Relaxed structures from a DFT study of Si on C's site in SiC (F-43m)

They can include metastable forms and reference structures, such as a clean host or a free molecule. Learned potentials proposed many of the starting structures, and made any amorphous part.

A periodic cell (C127Si129), relaxed in DD-r2SCAN (15.3% exact exchange):
256
Lattice="-8.6887 8.6887 8.6887 8.6887 -8.6887 8.6887 8.6887 8.6887 -8.6887" pbc="T T T"
Si 8.651 6.52 -6.48
C 7.58 5.43 -5.408
C 5.427 7.601 -5.428
Si 4.342 4.345 -4.343
Si 8.685 4.345 -4.34
Si 6.504 6.516 -4.333
C 3.258 3.258 -3.257
C 7.604 3.261 -3.256
C 11.947 3.259 -3.258
C 5.423 5.43 -3.251
C 9.775 5.431 -3.258
C 3.257 7.603 -3.257
C 7.6 7.601 -3.255
C 5.433 9.769 -3.261
Si 4.346 2.173 -2.174
Si 8.7 2.184 -2.172
Si 13.031 2.173 -2.172
Si 2.174 4.344 -2.169
Si 6.515 4.345 -2.171
Si 10.863 4.347 -2.172
Si 4.341 6.517 -2.169
Si 8.689 6.515 -2.172
Si 6.519 8.685 -2.171
Si 4.346 10.85 -2.174
C 3.258 1.088 -1.086
C 7.624 1.108 -1.085
C 11.946 1.086 -1.086
C 1.086 3.258 -1.086
C 5.429 3.258 -1.086
C 9.781 3.265 -1.085
C 3.258 5.43 -1.086
C 7.602 5.43 -1.086
C 1.086 7.603 -1.086
C 5.429 7.603 -1.086
C 3.258 9.773 -1.086
Si 4.346 0.011 0.003
Si 8.692 0.003 -0.001
Si 2.169 2.173 0.002
Si 6.519 2.176 -0.001
Si 10.862 2.173 0
Si 0.001 4.345 -0.001
Si 4.341 4.344 -0.003
Si 8.689 4.346 0
Si 2.174 6.517 -0.003
Si 6.515 6.516 -0.001
Si 4.346 8.688 0.002
Si 2.169 10.85 0.003
C 7.607 -1.083 1.089
C 16.281 -1.079 1.094
C 3.257 -1.028 1.144
C 1.078 1.096 1.093
C 5.433 1.092 1.089
C 9.776 1.084 1.083
C 14.116 1.088 1.084
C 3.257 3.258 1.086
C 7.6 3.26 1.083
C 11.946 3.259 1.087
C 1.092 5.43 1.079
C 5.423 5.431 1.079
C 9.775 5.43 1.087
C -1.085 7.601 1.083
C 3.258 7.603 1.086
C 7.604 7.6 1.085
C 1.083 9.769 1.089
C 5.437 9.765 1.094
C 3.258 11.889 1.144
C 1.028 14.12 1.144
Si 4.346 -2.17 2.183
Si 8.692 -2.173 2.175
Si 2.168 0.037 2.209
Si 6.516 0 2.172
Si 10.86 -0.011 2.161
Si 15.197 0.004 2.177
Si -0.005 2.18 2.177
Si 4.343 2.176 2.175
Si 8.684 2.168 2.165
Si 13.031 2.169 2.169
Si -2.17 4.345 2.169
Si 2.173 4.345 2.171
Si 6.504 4.345 2.161
Si 10.858 4.342 2.171
Si 0.011 6.516 2.161
Si 4.342 6.516 2.171
Si 8.685 6.516 2.169
Si 2.173 8.685 2.175
Si 6.52 8.681 2.177
Si 4.347 10.824 2.209
Si 0 10.861 2.172
Si -2.176 13.034 2.175
Si 2.169 13.031 2.183
C 11.947 1.064 3.237
C 9.767 3.251 3.249
C -1.065 5.43 3.237
C 7.58 5.431 3.237
C 3.258 -3.258 3.26
C 7.624 -3.257 3.28
C 11.946 -3.258 3.259
C 1.078 -1.079 3.268
C 5.433 -1.083 3.264
C 9.776 -1.089 3.257
C -1.089 1.088 3.261
C 3.258 1.108 3.28
C 7.6 1.084 3.256
C 1.087 3.261 3.26
C 5.427 3.26 3.257
C 3.258 5.43 3.258
C 1.088 7.601 3.257
C 5.428 7.6 3.26
C -1.085 9.777 3.256
C 3.257 9.753 3.28
C 1.083 11.944 3.264
Si 4.346 -4.347 4.346
Si 2.169 -2.17 4.346
Si 6.519 -2.173 4.348
Si 10.862 -2.173 4.346
Si 4.343 0.003 4.348
Si 8.684 -0.007 4.34
Si 13.031 -0.004 4.342
Si 10.856 2.136 4.308
Si -2.173 2.172 4.345
Si 6.508 2.168 4.34
Si 0.003 4.345 4.342
Si 4.343 4.346 4.346
Si 8.651 4.341 4.308
Si -2.136 6.52 4.308
Si 2.172 6.515 4.346
Si 6.512 6.516 4.342
Si 0.007 8.693 4.34
Si -2.168 10.868 4.34
Si 2.173 10.858 4.348
Si 8.7 -4.344 4.356
Si -0.005 0.004 4.352
Si 2.172 2.184 4.356
Si 4.343 8.677 4.356
C 7.604 -5.429 5.434
C 5.429 -3.258 5.43
C 9.781 -3.258 5.438
C 3.257 -1.087 5.43
C 7.6 -1.089 5.433
C 1.087 1.088 5.434
C 5.427 1.084 5.433
C 9.767 1.076 5.423
C 11.946 3.2 5.373
C -1.081 3.255 5.428
C 3.258 3.265 5.438
C 7.592 3.251 5.423
C -3.201 5.431 5.373
C 1.085 5.431 5.431
C 5.43 5.43 5.431
C 9.716 5.43 5.373
C -1.077 7.61 5.424
C 3.257 7.596 5.438
C 7.597 7.605 5.428
C -3.252 9.785 5.424
C 1.088 9.776 5.433
C 5.428 9.773 5.434
Si 10.708 4.192 6.365
Si -4.193 6.669 6.365
Si 8.685 -6.513 6.518
Si 6.515 -4.343 6.517
Si 4.341 -2.175 6.516
Si 8.689 -2.173 6.518
Si 2.173 -0.001 6.517
Si 6.504 -0.011 6.517
Si 10.858 -0.001 6.515
Si 8.651 2.136 6.513
Si 0.003 2.169 6.518
Si 4.343 2.173 6.518
Si -2.162 4.342 6.514
Si 2.171 4.347 6.52
Si 6.515 4.342 6.515
Si 0.001 6.519 6.515
Si 4.344 6.514 6.52
Si 8.677 6.519 6.514
Si -2.136 8.725 6.513
Si 2.172 8.688 6.518
Si 6.512 8.691 6.518
C 7.58 -7.581 7.602
C 5.423 -5.423 7.602
C 3.258 -3.258 7.603
C 7.602 -3.258 7.603
C 1.092 -1.093 7.602
C 5.423 -1.093 7.603
C -1.065 1.064 7.602
C 3.258 1.086 7.603
C 7.58 1.064 7.604
C -3.201 3.2 7.603
C 9.716 3.2 7.602
C 1.085 3.259 7.603
C 5.43 3.259 7.603
Si -5.431 5.43 7.603
C -1.085 5.43 7.603
C 3.258 5.43 7.603
C 7.6 5.43 7.603
C 1.085 7.602 7.603
C 5.43 7.602 7.603
C -3.201 7.66 7.602
Si 8.651 -8.652 8.693
Si 6.504 -6.505 8.689
Si 4.341 -4.342 8.689
Si 2.174 -2.175 8.689
Si 6.515 -2.173 8.689
Si 0.011 -0.012 8.689
Si 4.342 -0.001 8.689
Si 8.685 -0.004 8.688
Si -2.136 2.136 8.693
Si 2.172 2.173 8.688
Si 6.512 2.169 8.688
Si 0.001 4.342 8.691
Si 4.344 4.347 8.686
Si 8.677 4.342 8.691
Si -2.162 6.519 8.691
Si 2.171 6.514 8.686
Si 6.515 6.519 8.691
Si 4.343 8.688 8.688
Si -4.193 4.192 8.841
Si -6.669 6.669 8.841
C 7.6 -5.428 9.773
C 5.429 -3.258 9.775
C 3.258 -1.087 9.775
C 1.088 1.084 9.773
C 5.428 1.088 9.772
C -1.077 3.251 9.782
C 3.257 3.265 9.768
C 7.597 3.255 9.778
C -3.201 5.43 9.833
C 1.085 5.43 9.774
C 5.43 5.431 9.774
C 3.258 7.596 9.768
Si 4.343 2.184 10.85
Si 4.346 -2.17 10.86
Si 2.173 0.003 10.857
Si 6.52 0.004 10.854
Si 0.007 2.168 10.866
Si -2.136 4.341 10.898
Si 2.172 4.346 10.86
Si 4.343 6.515 10.86
C 5.433 -5.433 11.942
C 3.258 -3.258 11.946
C 1.083 -1.083 11.942
C 5.437 -1.079 11.937
C -1.085 1.084 11.949
C 3.257 1.108 11.925
C 1.088 3.26 11.949
C 5.428 3.261 11.946
C -3.252 3.251 11.957
Si 4.346 -4.347 13.023
Si 2.169 -2.17 13.023
Si 0 0 13.034
Si 4.347 0.037 12.997
Si -2.168 2.168 13.041
Si 2.173 2.176 13.03
C 3.258 -1.028 14.062
C 1.083 1.092 14.117
Si 2.169 0.011 15.203
C 1.028 -1.028 16.292

A periodic cell (C127Si129, charge +1, net moment 1 μB), relaxed in r2SCAN:
256
Lattice="-8.7134 8.7134 8.7134 8.7134 -8.7134 8.7134 8.7134 8.7134 -8.7134" pbc="T T T"
Si 8.676 6.572 -6.525
C 7.618 5.449 -5.443
Si 6.525 6.541 -4.351
Si 8.676 4.366 -4.32
C 3.267 3.268 -3.267
C 7.61 3.264 -3.254
C 11.982 3.266 -3.263
C 5.444 5.444 -3.266
C 9.799 5.449 -3.262
C 7.622 7.626 -3.266
C 5.446 9.802 -3.27
Si 4.355 2.18 -2.179
Si 8.713 2.178 -2.172
Si 13.075 2.173 -2.171
Si 2.179 4.356 -2.177
Si 6.525 4.359 -2.169
Si 10.892 4.356 -2.171
Si 4.354 6.532 -2.179
Si 8.707 6.541 -2.168
Si 6.532 8.716 -2.176
Si 4.354 10.894 -2.19
C 3.268 1.09 -1.089
C 7.626 1.093 -1.088
C 11.981 1.089 -1.088
C 1.096 3.268 -1.081
C 5.442 3.267 -1.085
C 9.803 3.268 -1.089
C 3.267 5.446 -1.089
C 7.623 5.444 -1.087
C 11.98 5.445 -1.089
C 5.446 7.622 -1.09
C 3.266 9.757 -1.135
Si 1.991 10.738 -0.153
Si -0.001 0.006 0
Si 4.361 0.007 -0.005
Si 8.726 0.013 0.001
Si 13.069 -0.001 0.002
Si 2.181 2.18 0.002
Si 6.535 2.18 0.001
Si 10.895 2.18 0.002
Si 0.001 4.356 0.002
Si 4.354 4.358 0.002
Si 8.714 4.355 0.002
Si 13.067 4.353 0.002
Si 2.175 6.532 -0.002
Si 6.535 6.532 0.002
Si 4.354 8.702 0.003
C 3.269 -1.085 1.088
C 7.647 -1.065 1.091
C 11.98 -1.089 1.09
C 16.323 -1.076 1.086
C 1.09 1.09 1.09
C 5.446 1.09 1.089
C 9.809 1.097 1.09
C 14.155 1.093 1.089
C -1.09 3.267 1.09
C 3.268 3.268 1.089
C 7.624 3.268 1.089
C 11.981 3.267 1.09
C 1.089 5.446 1.09
C 5.445 5.446 1.089
C 9.807 5.441 1.089
C 3.266 7.622 1.091
C 7.64 7.608 1.088
C 1.025 9.74 1.09
C 5.491 9.757 1.091
Si 3.288 11.96 1.068
C 1.053 14.195 1.078
Si 4.368 -2.156 2.173
Si 8.718 -2.175 2.178
Si 2.178 0.007 2.178
Si 6.54 0.007 2.176
Si 10.893 0.001 2.178
Si 15.239 0.009 2.181
Si 0.001 2.18 2.177
Si 4.354 2.18 2.175
Si 8.714 2.18 2.178
Si 13.068 2.18 2.18
Si 2.18 4.358 2.176
Si 6.533 4.356 2.177
Si 10.894 4.354 2.179
Si -0.004 6.529 2.178
Si 4.358 6.532 2.182
Si 8.723 6.525 2.18
Si 2.174 8.696 2.183
Si 6.569 8.679 2.191
Si -0.024 10.88 2.174
Si 4.51 10.738 2.366
Si 2.004 13.244 2.352
C 7.63 -3.264 3.271
C 3.279 -3.232 3.304
C 1.086 -1.084 3.271
C 5.449 -1.083 3.27
C 9.804 -1.09 3.266
C 14.157 -1.088 3.266
C -1.091 1.091 3.266
C 3.266 1.09 3.267
C 7.622 1.092 3.265
C 11.981 1.09 3.268
C -3.269 3.267 3.268
C 1.094 3.267 3.263
C 5.438 3.268 3.26
C 9.802 3.268 3.268
C -1.089 5.444 3.266
C 3.267 5.446 3.268
C 7.625 5.444 3.266
C 1.085 7.618 3.271
C 5.451 7.614 3.276
C 3.266 9.74 3.332
C -1.096 9.799 3.27
C -3.269 11.981 3.267
C 1.053 11.969 3.304
Si 10.89 -2.188 4.347
Si 8.707 -0.005 4.348
Si 6.521 2.179 4.343
Si 0.009 4.358 4.347
Si -2.174 6.541 4.348
Si 4.368 -4.362 4.38
Si 8.718 -4.358 4.361
Si 6.536 -2.178 4.357
Si 2.168 -2.142 4.394
Si -0.006 0.01 4.363
Si 4.357 0.006 4.357
Si 13.067 -0.001 4.354
Si -2.178 2.18 4.354
Si 2.179 2.18 4.356
Si 10.888 2.176 4.353
Si -4.355 4.36 4.353
Si 4.354 4.356 4.356
Si 8.709 4.356 4.351
Si 2.179 6.529 4.361
Si 6.54 6.526 4.363
Si -0.001 8.712 4.357
Si 4.363 8.67 4.401
Si -2.185 10.891 4.357
Si 2.183 10.88 4.38
C 9.804 -3.27 5.445
C 7.621 -1.092 5.444
C 11.982 -1.106 5.43
C 1.09 1.091 5.447
C 5.441 1.09 5.444
C 9.794 1.083 5.436
C -1.073 3.266 5.429
C 3.266 3.267 5.446
C 7.6 3.269 5.422
C 11.979 3.269 5.444
C 1.091 5.444 5.445
C 5.443 5.443 5.448
C 9.799 5.449 5.44
C -3.262 5.454 5.436
C -1.087 7.627 5.444
C 7.626 7.622 5.449
C -3.269 9.806 5.444
C 7.647 -5.445 5.47
C 5.449 -3.265 5.453
C 3.271 -1.076 5.46
C 3.266 7.6 5.47
C 1.086 9.799 5.453
C 5.454 9.794 5.458
Si 8.726 -6.535 6.548
Si 6.54 -4.359 6.542
Si 4.357 -2.178 6.542
Si 8.707 -2.187 6.53
Si 2.176 0.009 6.545
Si 6.525 -0.006 6.529
Si 10.879 -0.034 6.501
Si 0.003 2.18 6.534
Si 4.354 2.179 6.535
Si 8.669 2.172 6.492
Si -2.144 4.369 6.501
Si 2.178 4.355 6.536
Si 6.528 4.354 6.53
Si 10.887 4.361 6.518
Si 0.008 6.541 6.53
Si 4.356 6.521 6.548
Si 8.713 6.535 6.534
Si -4.351 6.579 6.492
Si -2.173 8.723 6.529
Si 2.18 8.708 6.542
Si 6.541 8.707 6.545
C 7.626 -7.623 7.628
C 5.446 -5.447 7.626
C 7.622 -3.27 7.627
C 1.09 -1.088 7.626
C 5.441 -1.092 7.626
C 9.794 -1.099 7.618
C -1.087 1.088 7.624
C 3.267 1.093 7.628
C 7.612 1.081 7.616
C -3.222 3.269 7.579
C 1.088 3.267 7.625
C 5.444 3.267 7.624
C 9.738 3.268 7.562
C 3.266 5.438 7.632
C 7.617 5.449 7.621
C -5.447 5.51 7.562
C -1.08 5.454 7.618
C -3.26 7.636 7.616
C 1.091 7.626 7.627
C 5.444 7.622 7.628
Si -4.204 4.544 8.56
Si 6.535 -6.534 8.715
Si 2.179 -2.179 8.716
Si 6.521 -2.192 8.714
Si 0.003 -0.001 8.716
Si 4.354 -0.001 8.715
Si 8.669 -0.043 8.707
Si -2.167 2.181 8.716
Si 2.177 2.18 8.715
Si 6.527 2.173 8.708
Si 0.003 4.36 8.712
Si 4.354 4.353 8.716
Si 8.69 4.352 8.702
Si 2.179 6.534 8.715
Si 6.528 6.535 8.713
Si -6.53 6.558 8.702
Si -2.136 6.579 8.707
C 5.438 -3.275 9.804
C 3.266 -1.089 9.803
C 7.6 -1.113 9.804
C 1.088 1.09 9.803
C 5.444 1.089 9.802
C -1.088 3.269 9.804
C 3.266 3.267 9.802
C 7.619 3.266 9.801
C 1.088 5.446 9.803
C 5.445 5.445 9.803
C -3.206 5.51 9.804
Si 6.533 -4.358 10.891
Si 4.354 -2.18 10.891
Si 2.178 0.001 10.891
Si 6.528 -0.005 10.89
Si 0.003 2.176 10.895
Si 4.354 2.18 10.888
Si -2.162 4.361 10.896
Si 2.177 4.354 10.89
Si 6.527 4.356 10.892
Si 4.354 6.534 10.891
C 3.267 -3.268 11.981
C 1.091 -1.09 11.979
C 5.443 -1.088 11.978
C -1.08 1.083 11.99
C 3.266 1.097 11.974
C -3.206 3.268 12.045
C 1.088 3.268 11.981
C 3.267 5.441 11.976
Si 2.179 -2.175 13.065
Si 0.008 -0.005 13.076
Si 4.356 0.013 13.057
Si -2.136 2.172 13.115
Si 2.179 2.18 13.069
Si 4.354 4.355 13.069
C 3.266 -1.065 14.136
C 1.091 1.092 14.161
Si 2.18 0.007 15.244
C 1.086 -1.083 16.334

A periodic cell (C127Si129), relaxed in r2SCAN:
256
Lattice="-8.7134 8.7134 8.7134 8.7134 -8.7134 8.7134 8.7134 8.7134 -8.7134" pbc="T T T"
Si 8.676 6.539 -6.498
C 7.602 5.445 -5.424
C 5.442 7.622 -5.444
Si 4.355 4.357 -4.355
Si 8.71 4.358 -4.353
Si 6.523 6.535 -4.345
C 3.267 3.267 -3.267
C 7.625 3.27 -3.265
C 11.981 3.268 -3.268
C 5.438 5.446 -3.26
C 9.803 5.446 -3.268
C 3.267 7.625 -3.267
C 7.622 7.622 -3.264
C 5.448 9.797 -3.27
Si 4.358 2.18 -2.18
Si 8.724 2.19 -2.178
Si 13.068 2.18 -2.178
Si 2.181 4.356 -2.175
Si 6.533 4.357 -2.177
Si 10.894 4.359 -2.178
Si 4.353 6.535 -2.175
Si 8.714 6.534 -2.178
Si 6.537 8.71 -2.177
Si 4.358 10.881 -2.18
C 3.267 1.091 -1.089
C 7.646 1.111 -1.088
C 11.98 1.089 -1.089
C 1.089 3.267 -1.089
C 5.445 3.267 -1.089
C 9.809 3.275 -1.089
C 3.267 5.446 -1.089
C 7.624 5.446 -1.089
C 1.089 7.625 -1.089
C 5.445 7.625 -1.089
C 3.267 9.801 -1.089
Si 4.358 0.011 0.003
Si 8.717 0.003 -0.001
Si 2.176 2.18 0.002
Si 6.537 2.182 -0.001
Si 10.892 2.18 0
Si 0.001 4.357 -0.001
Si 4.353 4.356 -0.003
Si 8.714 4.358 0
Si 2.181 6.535 -0.003
Si 6.533 6.535 -0.001
Si 4.358 8.712 0.002
Si 2.175 10.881 0.003
C 7.629 -1.086 1.092
C 16.327 -1.082 1.097
C 3.267 -1.031 1.147
C 1.081 1.099 1.097
C 5.448 1.095 1.092
C 9.804 1.088 1.087
C 14.156 1.091 1.088
C 3.267 3.267 1.089
C 7.622 3.269 1.087
C 11.98 3.268 1.09
C 1.096 5.446 1.082
C 5.438 5.446 1.082
C 9.803 5.446 1.09
C -1.088 7.622 1.087
C 3.267 7.625 1.089
C 7.625 7.621 1.088
C 1.086 9.797 1.092
C 5.452 9.793 1.097
C 3.267 11.923 1.147
C 1.031 14.16 1.147
Si 4.358 -2.176 2.189
Si 8.717 -2.179 2.181
Si 2.174 0.036 2.215
Si 6.534 0 2.178
Si 10.891 -0.011 2.167
Si 15.241 0.004 2.183
Si -0.005 2.186 2.183
Si 4.355 2.182 2.181
Si 8.708 2.174 2.171
Si 13.069 2.176 2.175
Si -2.176 4.358 2.175
Si 2.179 4.357 2.177
Si 6.523 4.357 2.167
Si 10.889 4.355 2.177
Si 0.011 6.535 2.167
Si 4.355 6.535 2.177
Si 8.71 6.534 2.175
Si 2.179 8.71 2.181
Si 6.539 8.706 2.183
Si 0 10.892 2.178
Si 4.36 10.855 2.215
Si -2.183 13.071 2.181
Si 2.175 13.068 2.189
C 11.981 1.067 3.246
C -1.068 5.445 3.246
C 7.602 5.447 3.246
C 3.267 -3.268 3.269
C 7.646 -3.267 3.29
C 11.98 -3.268 3.268
C 1.081 -1.082 3.278
C 5.448 -1.086 3.273
C 9.804 -1.092 3.266
C -1.092 1.091 3.27
C 3.268 1.111 3.29
C 7.621 1.087 3.266
C 1.09 3.27 3.269
C 5.442 3.269 3.266
C 9.795 3.26 3.258
C 3.267 5.446 3.268
C 1.091 7.622 3.266
C 5.443 7.621 3.269
C -1.088 9.805 3.266
C 3.266 9.781 3.29
C 1.086 11.978 3.273
Si 10.887 2.142 4.321
Si 8.676 4.353 4.321
Si -2.143 6.539 4.321
Si 4.358 -4.359 4.358
Si 8.724 -4.356 4.368
Si 2.176 -2.176 4.358
Si 6.537 -2.179 4.361
Si 10.892 -2.179 4.358
Si -0.005 0.004 4.364
Si 4.355 0.003 4.361
Si 8.708 -0.007 4.353
Si 13.069 -0.004 4.354
Si -2.179 2.179 4.357
Si 2.178 2.19 4.368
Si 6.527 2.174 4.353
Si 0.003 4.358 4.354
Si 4.356 4.358 4.358
Si 2.178 6.534 4.358
Si 6.531 6.534 4.354
Si 0.007 8.718 4.353
Si 4.356 8.702 4.368
Si -2.175 10.899 4.353
Si 2.179 10.889 4.361
C 7.625 -5.444 5.449
C 5.445 -3.268 5.446
C 3.267 -1.09 5.446
C 7.622 -1.092 5.448
C 1.09 1.091 5.449
C 5.442 1.088 5.448
C 9.795 1.079 5.439
C 11.98 3.21 5.388
C -1.084 3.265 5.443
C 7.614 3.26 5.439
C -3.21 5.446 5.388
C 1.088 5.446 5.447
C 5.446 5.446 5.447
C 9.744 5.446 5.388
C -1.08 7.631 5.439
C 7.618 7.627 5.443
C -3.261 9.813 5.439
C 1.091 9.804 5.448
C 5.443 9.801 5.449
C 9.809 -3.267 5.453
C 3.267 3.275 5.453
C 3.267 7.617 5.453
Si 10.739 4.205 6.383
Si -4.205 6.687 6.383
Si 8.71 -6.531 6.536
Si 6.533 -4.355 6.536
Si 4.353 -2.181 6.535
Si 8.714 -2.179 6.537
Si 2.179 -0.001 6.536
Si 6.523 -0.011 6.536
Si 10.889 -0.001 6.533
Si 8.676 2.142 6.532
Si 0.003 2.176 6.536
Si 4.356 2.18 6.537
Si -2.168 4.354 6.533
Si 2.177 4.359 6.538
Si 6.533 4.355 6.533
Si 0.001 6.537 6.533
Si 4.356 6.532 6.538
Si 8.702 6.537 6.533
Si -2.143 8.75 6.532
Si 2.178 8.712 6.537
Si 6.531 8.716 6.536
C 7.602 -7.602 7.624
C 5.438 -5.439 7.624
C 3.267 -3.268 7.625
C 7.624 -3.268 7.625
C 1.096 -1.096 7.624
C 5.438 -1.096 7.625
C -1.068 1.067 7.624
C 3.267 1.089 7.625
C 7.602 1.067 7.625
C -3.21 3.21 7.625
C 9.744 3.21 7.624
C 1.088 3.268 7.625
C 5.446 3.268 7.624
Si -5.446 5.446 7.624
C -1.088 5.446 7.625
C 3.267 5.446 7.625
C 7.622 5.446 7.625
C 1.088 7.624 7.624
C 5.446 7.624 7.625
C -3.21 7.682 7.624
Si 8.676 -8.677 8.717
Si 6.523 -6.524 8.713
Si 4.353 -4.354 8.714
Si 2.181 -2.181 8.714
Si 6.533 -2.18 8.713
Si 0.011 -0.011 8.713
Si 4.355 -0.001 8.713
Si 8.71 -0.004 8.713
Si -2.143 2.142 8.717
Si 2.178 2.18 8.712
Si 6.531 2.176 8.713
Si 0.001 4.355 8.716
Si 4.356 4.359 8.711
Si 8.702 4.354 8.716
Si -2.168 6.537 8.716
Si 2.177 6.532 8.711
Si 6.533 6.537 8.716
Si 4.356 8.712 8.712
Si -4.205 4.205 8.866
Si -6.688 6.687 8.866
C 7.622 -5.443 9.801
C 5.445 -3.267 9.803
C 3.267 -1.09 9.803
C 1.091 1.088 9.801
C 5.443 1.091 9.8
C -1.08 3.26 9.81
C 3.267 3.275 9.796
C 7.618 3.265 9.806
C 1.088 5.446 9.802
C 5.446 5.446 9.802
C 3.267 7.617 9.796
C -3.21 5.446 9.861
Si 4.358 -2.176 10.891
Si 2.179 0.003 10.888
Si 6.539 0.004 10.885
Si 0.007 2.174 10.896
Si 4.356 2.19 10.881
Si -2.143 4.353 10.928
Si 2.178 4.358 10.891
Si 4.356 6.534 10.891
C 5.448 -5.449 11.976
C 3.267 -3.268 11.98
C 1.086 -1.086 11.976
C 5.452 -1.082 11.971
C -1.088 1.087 11.983
C 3.266 1.111 11.959
C -3.261 3.26 11.991
C 1.091 3.269 11.983
C 5.443 3.27 11.98
Si 4.36 0.036 13.034
Si 4.358 -4.359 13.06
Si 2.175 -2.176 13.06
Si 0 0 13.071
Si -2.175 2.174 13.078
Si 2.179 2.182 13.068
C 3.267 -1.031 14.102
C 1.086 1.095 14.157
Si 2.175 0.011 15.246
C 1.031 -1.031 16.338
